Relaxed structures from a DFT study of interstitial He at the I2 stacking fault on (0001) in ZnO (P63mc)

They can include metastable forms and reference structures, such as a clean host or a free molecule. Learned potentials proposed many of the starting structures, and made any amorphous part.

A guest at one site (HeO120Zn120), relaxed in r2SCAN:
241
Lattice="9.7068 -5.6042 0 0 11.2085 0 -1.6178 -0.934 26.0828" pbc="T T T"
O 4.854 -2.801 1.964
O 8.09 -2.801 1.965
O 0.001 0.001 1.965
O 3.236 0.001 1.965
O 6.472 0.001 1.964
O 1.619 2.803 1.964
O 4.854 2.803 1.964
O 8.089 2.803 1.965
O 0.001 5.605 1.964
O 3.236 5.605 1.964
O 6.472 5.605 1.965
O 1.619 8.407 1.965
Zn 6.471 -3.735 2.592
Zn 1.619 -0.933 2.593
Zn 4.854 -0.933 2.593
Zn 8.09 -0.933 2.593
Zn 0.001 1.869 2.593
Zn 3.237 1.869 2.592
Zn 6.471 1.869 2.593
Zn 1.618 4.671 2.593
Zn 4.854 4.671 2.593
Zn 8.089 4.671 2.593
Zn 0.001 7.473 2.592
Zn 3.237 7.473 2.593
O 6.471 -3.735 4.568
O 1.62 -0.934 4.57
O 4.855 -0.934 4.569
O 8.09 -0.932 4.569
O 0.001 1.87 4.569
O 3.237 1.869 4.568
O 6.471 1.868 4.569
O 1.619 4.673 4.569
O 4.853 4.67 4.569
O 8.089 4.671 4.569
O 0.001 7.472 4.568
O 3.238 7.473 4.569
Zn 4.854 -2.801 5.2
Zn 8.088 -2.8 5.195
Zn 0.001 0.001 5.195
Zn 3.238 0.002 5.196
Zn 6.472 0.001 5.2
Zn 1.62 2.804 5.196
Zn 4.854 2.803 5.2
Zn 8.09 2.801 5.195
Zn 0.001 5.605 5.2
Zn 3.236 5.605 5.2
Zn 6.47 5.606 5.195
Zn 1.619 8.405 5.196
O 4.854 -2.801 7.176
O 8.086 -2.799 7.171
O 0.001 0.001 7.171
O 3.24 0.003 7.171
O 6.472 0.001 7.176
O 1.622 2.805 7.171
O 4.854 2.803 7.176
O 8.09 2.799 7.171
O 0.001 5.605 7.176
O 3.236 5.605 7.176
O 6.468 5.607 7.171
O 1.619 8.403 7.171
Zn 6.472 -3.735 7.805
Zn 1.623 -0.935 7.79
Zn 4.855 -0.933 7.806
Zn 8.089 -0.933 7.806
Zn 0.001 1.874 7.79
Zn 3.236 1.869 7.806
Zn 6.471 1.869 7.806
Zn 1.619 4.672 7.806
Zn 4.854 4.671 7.806
Zn 8.085 4.669 7.79
Zn 0.001 7.473 7.806
Zn 3.237 7.473 7.806
O 6.474 -3.737 9.783
O 1.628 -0.939 9.763
O 4.856 -0.935 9.782
O 8.09 -0.931 9.782
O 0.001 1.88 9.763
O 3.234 1.868 9.783
O 6.47 1.868 9.782
O 1.618 4.673 9.782
O 4.853 4.67 9.782
O 8.08 4.665 9.763
O 0.001 7.476 9.783
O 3.239 7.473 9.782
Zn 4.856 -2.802 10.414
Zn 8.093 -2.8 10.41
Zn 0.001 0.001 10.363
Zn 3.236 -0.002 10.41
Zn 6.472 0.001 10.414
Zn 1.616 2.804 10.41
Zn 4.852 2.802 10.414
Zn 8.087 2.805 10.41
Zn 0.001 5.607 10.414
Zn 3.236 5.605 10.414
Zn 6.473 5.602 10.41
Zn 1.621 8.409 10.41
O 0 0.001 12.315
O 4.856 -2.803 12.396
O 8.09 -2.796 12.394
O 3.24 -0.002 12.394
O 6.472 0.001 12.394
O 1.618 2.808 12.395
O 4.851 2.802 12.396
O 8.084 2.8 12.394
O 0 5.608 12.396
O 3.236 5.605 12.394
O 6.467 5.602 12.394
O 1.623 8.405 12.394
Zn 8.074 -4.661 13.016
Zn 3.24 -1.87 13.029
Zn 6.47 -1.865 13.032
Zn 1.633 0.944 13.016
Zn 4.857 0.935 13.032
Zn 8.088 0.932 13.033
Zn 0 3.742 13.029
Zn 3.238 3.74 13.033
Zn 6.467 3.735 13.029
Zn 1.62 6.536 13.033
Zn 4.851 6.539 13.033
Zn 0 9.324 13.015
He 0 0.001 14.365
O 8.028 -4.634 15.039
O 3.238 -1.868 15.012
O 6.457 -1.855 15.012
O 4.871 0.941 15.012
O 8.085 0.917 15.012
O 1.679 0.97 15.039
O 0 3.739 15.012
O 3.249 3.749 15.012
O 6.469 3.736 15.012
O 1.622 6.521 15.012
O 4.836 6.545 15.012
O 0 9.271 15.039
Zn 4.847 -0.921 15.648
Zn 8.081 -0.945 15.648
Zn 6.485 1.868 15.648
Zn 1.625 4.66 15.648
Zn 4.86 4.683 15.648
Zn 3.222 7.472 15.648
Zn 6.434 -3.714 15.662
Zn 1.634 -0.943 15.66
Zn 0 1.887 15.66
Zn 3.273 1.891 15.661
Zn 8.073 4.662 15.66
Zn 0 7.43 15.661
O 6.46 -3.729 17.639
O 1.617 -0.933 17.629
O 4.85 -0.93 17.626
O 8.088 -0.939 17.626
O 0 1.868 17.629
O 3.247 1.875 17.639
O 6.477 1.87 17.626
O 1.619 4.666 17.626
O 4.857 4.675 17.626
O 8.09 4.671 17.629
O 0 7.46 17.639
O 3.231 7.474 17.626
Zn 8.082 -4.665 18.251
Zn 3.237 -1.868 18.259
Zn 6.467 -1.862 18.262
Zn 1.625 0.939 18.251
Zn 4.861 0.936 18.262
Zn 8.087 0.928 18.262
Zn 0 3.738 18.259
Zn 3.24 3.742 18.262
Zn 6.47 3.736 18.259
Zn 1.62 6.532 18.262
Zn 4.847 6.54 18.262
Zn 0 9.333 18.251
O 8.089 -4.669 20.229
O 3.236 -1.867 20.234
O 6.471 -1.865 20.237
O 1.619 0.935 20.229
O 4.856 0.935 20.237
O 8.088 0.933 20.237
O 0.001 3.737 20.234
O 3.237 3.739 20.237
O 6.472 3.737 20.234
O 1.62 6.537 20.237
O 4.852 6.539 20.237
O 0 9.34 20.229
Zn 6.472 -3.735 20.861
Zn 1.617 -0.932 20.859
Zn 4.853 -0.933 20.866
Zn 8.09 -0.935 20.866
Zn 0.001 1.867 20.859
Zn 3.236 1.869 20.861
Zn 6.473 1.87 20.866
Zn 1.618 4.67 20.866
Zn 4.855 4.671 20.866
Zn 8.091 4.672 20.859
Zn 0.001 7.473 20.861
Zn 3.235 7.474 20.866
O 6.472 -3.736 22.837
O 1.618 -0.933 22.835
O 4.853 -0.933 22.841
O 8.09 -0.934 22.841
O 0 1.868 22.836
O 3.236 1.869 22.837
O 6.472 1.869 22.841
O 1.618 4.67 22.841
O 4.855 4.671 22.841
O 8.09 4.671 22.836
O 0 7.473 22.837
O 3.236 7.473 22.841
Zn 8.09 -4.67 23.466
Zn 3.235 -1.866 23.467
Zn 6.471 -1.868 23.468
Zn 1.618 0.935 23.466
Zn 4.854 0.935 23.467
Zn 8.09 0.935 23.468
Zn 0.001 3.735 23.468
Zn 3.237 3.736 23.467
Zn 6.473 3.738 23.468
Zn 1.617 6.539 23.467
Zn 4.854 6.54 23.468
Zn 0.001 9.341 23.466
O 8.09 -4.67 25.442
O 3.236 -1.867 25.443
O 6.472 -1.868 25.443
O 1.618 0.935 25.442
O 4.854 0.935 25.443
O 8.09 0.935 25.444
O 0.001 3.736 25.443
O 3.236 3.737 25.443
O 6.472 3.737 25.444
O 1.618 6.539 25.443
O 4.854 6.539 25.444
O 0.001 9.341 25.442
Zn 3.236 -3.735 26.071
Zn 6.472 -3.735 26.072
Zn -1.617 -0.933 26.072
Zn 1.618 -0.933 26.072
Zn 4.854 -0.933 26.071
Zn 0.001 1.868 26.071
Zn 3.236 1.869 26.071
Zn 6.472 1.869 26.072
Zn -1.617 4.671 26.071
Zn 1.618 4.671 26.071
Zn 4.854 4.671 26.072
Zn 0.001 7.474 26.072

A guest at one site (HeO120Zn120), relaxed in r2SCAN:
241
Lattice="9.7068 -5.6042 0 0 11.2085 0 -1.6178 -0.934 26.0828" pbc="T T T"
He 1.618 0.931 0.873
O 4.863 -2.811 1.966
O 8.09 -2.805 1.965
O -0.035 -0.023 1.974
O 3.272 -0.023 1.974
O 6.482 -0.008 1.966
O 1.618 2.841 1.974
O 4.853 2.799 1.965
O 8.08 2.793 1.966
O 0 5.613 1.966
O 3.237 5.613 1.966
O 6.461 5.597 1.966
O 1.618 8.405 1.965
Zn 6.478 -3.746 2.599
Zn 1.618 -0.937 2.595
Zn 4.873 -0.948 2.611
Zn 8.099 -0.939 2.599
Zn 0 1.866 2.595
Zn 3.236 1.866 2.595
Zn 6.465 1.858 2.599
Zn 1.618 4.69 2.611
Zn 4.844 4.665 2.599
Zn 8.071 4.657 2.611
Zn -0.002 7.479 2.599
Zn 3.239 7.479 2.599
O 6.474 -3.741 4.576
O 1.618 -0.935 4.571
O 4.861 -0.941 4.586
O 8.093 -0.937 4.576
O 0.002 1.865 4.571
O 3.235 1.865 4.571
O 6.469 1.863 4.576
O 1.618 4.676 4.586
O 4.85 4.667 4.576
O 8.083 4.664 4.586
O 0 7.473 4.576
O 3.237 7.473 4.576
Zn 4.858 -2.808 5.21
Zn 8.092 -2.806 5.205
Zn -0.002 -0.004 5.2
Zn 3.239 -0.004 5.2
Zn 6.477 -0.004 5.21
Zn 1.618 2.803 5.2
Zn 4.852 2.798 5.205
Zn 8.086 2.796 5.21
Zn -0.001 5.607 5.21
Zn 3.238 5.607 5.21
Zn 6.467 5.601 5.21
Zn 1.618 8.406 5.205
O 4.855 -2.806 7.186
O 8.09 -2.805 7.181
O 0 -0.003 7.178
O 3.236 -0.003 7.178
O 6.473 -0.003 7.186
O 1.618 2.8 7.178
O 4.853 2.799 7.181
O 8.089 2.798 7.186
O 0 5.603 7.186
O 3.237 5.603 7.186
O 6.47 5.602 7.186
O 1.618 8.404 7.181
Zn 6.473 -3.739 7.814
Zn 1.618 -0.935 7.809
Zn 4.853 -0.936 7.81
Zn 8.09 -0.938 7.814
Zn 0.002 1.865 7.809
Zn 3.235 1.865 7.809
Zn 6.47 1.865 7.814
Zn 1.618 4.667 7.81
Zn 4.853 4.666 7.814
Zn 8.09 4.668 7.81
Zn 0.001 7.471 7.814
Zn 3.235 7.471 7.814
O 6.472 -3.739 9.79
O 1.618 -0.936 9.786
O 4.854 -0.936 9.787
O 8.09 -0.937 9.79
O 0.001 1.865 9.786
O 3.236 1.865 9.786
O 6.471 1.866 9.79
O 1.618 4.667 9.787
O 4.854 4.667 9.79
O 8.09 4.668 9.787
O 0.001 7.47 9.79
O 3.236 7.47 9.79
Zn 4.854 -2.804 10.419
Zn 8.091 -2.805 10.419
Zn 0.001 -0.002 10.417
Zn 3.236 -0.002 10.418
Zn 6.471 -0.003 10.419
Zn 1.618 2.799 10.418
Zn 4.853 2.799 10.42
Zn 8.089 2.8 10.419
Zn 0.001 5.602 10.419
Zn 3.236 5.602 10.419
Zn 6.472 5.601 10.419
Zn 1.618 8.405 10.419
O 4.854 -2.805 12.4
O 8.09 -2.805 12.401
O 0 -0.003 12.399
O 3.236 -0.003 12.399
O 6.471 -0.003 12.4
O 1.618 2.799 12.399
O 4.853 2.799 12.401
O 8.089 2.799 12.4
O 0 5.601 12.4
O 3.236 5.602 12.4
O 6.471 5.601 12.4
O 1.618 8.404 12.401
Zn 8.09 -4.674 13.032
Zn 3.236 -1.87 13.032
Zn 6.472 -1.871 13.032
Zn 1.618 0.931 13.031
Zn 4.854 0.931 13.032
Zn 8.089 0.931 13.031
Zn 0.001 3.733 13.032
Zn 3.235 3.734 13.032
Zn 6.471 3.733 13.032
Zn 1.618 6.536 13.032
Zn 4.854 6.536 13.031
Zn 0 9.338 13.032
O 8.09 -4.673 15.013
O 3.236 -1.87 15.013
O 6.472 -1.871 15.013
O 1.618 0.931 15.012
O 4.854 0.931 15.013
O 8.089 0.931 15.013
O 0 3.733 15.013
O 3.236 3.733 15.013
O 6.472 3.734 15.013
O 1.618 6.536 15.013
O 4.854 6.535 15.013
O 0 9.338 15.013
Zn 6.472 -3.739 15.642
Zn 1.618 -0.937 15.644
Zn 4.854 -0.937 15.643
Zn 8.09 -0.937 15.643
Zn 0 1.865 15.644
Zn 3.235 1.865 15.642
Zn 6.471 1.865 15.643
Zn 1.618 4.668 15.643
Zn 4.854 4.667 15.643
Zn 8.089 4.667 15.644
Zn 0 7.47 15.642
Zn 3.236 7.47 15.643
O 6.473 -3.74 17.619
O 1.618 -0.937 17.62
O 4.853 -0.938 17.619
O 8.09 -0.937 17.619
O 0 1.865 17.62
O 3.234 1.864 17.618
O 6.471 1.866 17.619
O 1.617 4.667 17.619
O 4.854 4.667 17.619
O 8.089 4.667 17.621
O 0 7.471 17.619
O 3.236 7.47 17.619
Zn 3.235 -1.871 18.25
Zn 6.472 -1.872 18.246
Zn 4.853 0.931 18.246
Zn 8.09 0.932 18.246
Zn 0 3.732 18.25
Zn 3.235 3.732 18.246
Zn 6.472 3.734 18.25
Zn 1.617 6.536 18.246
Zn 4.854 6.535 18.246
Zn 8.09 -4.674 18.251
Zn 1.617 0.931 18.251
Zn 0 9.338 18.251
O 8.091 -4.674 20.228
O 3.235 -1.87 20.227
O 6.472 -1.873 20.222
O 1.617 0.93 20.228
O 4.852 0.931 20.222
O 8.091 0.933 20.223
O 0 3.732 20.227
O 3.235 3.732 20.222
O 6.472 3.734 20.227
O 1.617 6.537 20.223
O 4.856 6.536 20.222
O 0 9.339 20.228
Zn 4.856 -0.937 20.85
Zn 8.088 -0.935 20.85
Zn 6.471 1.863 20.85
Zn 1.62 4.669 20.85
Zn 4.852 4.668 20.85
Zn 3.237 7.467 20.85
Zn 6.473 -3.74 20.856
Zn 1.618 -0.937 20.86
Zn 0 1.865 20.86
Zn 3.235 1.865 20.856
Zn 8.09 4.668 20.86
Zn 0 7.471 20.856
O 6.473 -3.74 22.832
O 1.621 -0.938 22.838
O 4.86 -0.937 22.826
O 8.086 -0.931 22.826
O 0 1.868 22.838
O 3.234 1.864 22.832
O 6.468 1.86 22.826
O 1.621 4.673 22.826
O 4.847 4.667 22.826
O 8.087 4.666 22.838
O 0 7.471 22.832
O 3.239 7.464 22.826
Zn 3.246 -1.876 23.443
Zn 0 3.744 23.443
Zn 6.462 3.728 23.443
Zn 8.09 -4.673 23.472
Zn 6.475 -1.872 23.461
Zn 1.618 0.931 23.473
Zn 4.851 0.929 23.461
Zn 8.089 0.935 23.461
Zn 3.232 3.732 23.461
Zn 1.619 6.539 23.461
Zn 4.857 6.533 23.461
Zn 0 9.338 23.473
O 8.095 -4.676 25.446
O 3.274 -1.893 25.422
O 6.484 -1.873 25.438
O 1.613 0.929 25.446
O 4.846 0.922 25.438
O 8.086 0.944 25.438
O 3.224 3.731 25.438
O 6.434 3.712 25.421
O 0.001 3.778 25.422
O 1.622 6.548 25.438
O 4.862 6.526 25.438
O 0.001 9.343 25.446
Zn 1.682 -0.973 26.045
Zn 0.001 1.938 26.045
Zn 8.026 4.631 26.045
Zn 6.479 -3.743 26.069
Zn 4.872 -0.941 26.076
Zn 8.085 -0.919 26.075
Zn 3.229 1.861 26.07
Zn 6.459 1.852 26.075
Zn 1.623 4.686 26.075
Zn 4.836 4.663 26.076
Zn 0.001 7.478 26.07
Zn 3.249 7.456 26.075
